Relaxed surfaces of TaCu2LiS4 (P-42m)

Miller indices refer to the conventional cell with roughly a = 5.5 Å, c = 6.0 Å. A slab's termination, or an adsorbate's site, needn't be the most stable one. Unless it was free, the lattice is the bulk crystal's, which may come from another functional.

A (001) slab (12 Cu, 6 Li, 24 S and 6 Ta atoms), relaxed in r2SCAN:
48
Lattice="7.7695 0 0 0 7.7695 0 0 0 33.046" pbc="T T F"
Li 0 0 7.71
S 3.885 1.937 9.148
S 3.885 5.833 9.148
S 0 1.853 9.199
S 0 5.917 9.199
Ta 3.885 3.885 10.355
Cu 1.995 1.89 10.499
Cu 5.774 1.89 10.499
Cu 1.995 5.88 10.499
Cu 5.774 5.88 10.499
Ta 0 0 10.568
S 2.035 3.885 11.733
S 5.734 3.885 11.733
S 1.888 0 11.862
S 5.882 0 11.862
Li 3.885 3.885 13.428
Li 0 0 13.563
S 0 1.871 15.226
S 3.885 1.999 15.182
S 3.885 5.771 15.182
S 0 5.899 15.226
Cu 1.956 1.929 16.523
Cu 5.814 1.929 16.523
Ta 3.885 3.885 16.489
Cu 1.956 5.841 16.523
Cu 5.814 5.841 16.523
Ta 0 0 16.557
S 2.014 3.885 17.82
S 5.755 3.885 17.82
S 1.886 0 17.864
S 5.883 0 17.864
Li 3.885 3.885 19.483
Li 0 0 19.618
S 3.885 1.997 21.184
S 3.885 5.772 21.184
S 0 1.849 21.313
S 0 5.92 21.313
Cu 1.995 1.889 22.547
Cu 5.775 1.889 22.547
Ta 3.885 3.885 22.478
Cu 1.995 5.88 22.547
Cu 5.775 5.88 22.547
Ta 0 0 22.691
S 2.032 3.885 23.847
S 5.738 3.885 23.847
S 1.948 0 23.898
S 5.821 0 23.898
Li 3.885 3.885 25.336

A (001) slab (6 Cu, 3 Li, 12 S and 3 Ta atoms), relaxed in r2SCAN with the first 11 atoms held:
24
Lattice="5.4939 0 0 0 5.4939 0 0 0 31.3412" pbc="T T F"
Li 0 0 11.794
S 4.166 1.328 13.499
S 1.328 4.166 13.499
Ta 0 0 14.818
Cu 2.747 0 14.818
Cu 0 2.747 14.818
S 1.328 1.328 16.138
S 4.166 4.166 16.138
Li 0 0 17.843
S 4.166 1.328 19.547
S 1.328 4.166 19.547
S 4.133 1.361 7.591
S 1.361 4.133 7.591
Ta 0 0 8.808
Cu 2.747 0 8.856
Cu 0 2.747 8.856
S 1.314 1.314 10.176
S 4.18 4.18 10.176
Ta 0 0 20.847
Cu 2.747 0 20.872
Cu 0 2.747 20.872
S 1.32 1.32 22.23
S 4.174 4.174 22.23
Li 0 0 23.715
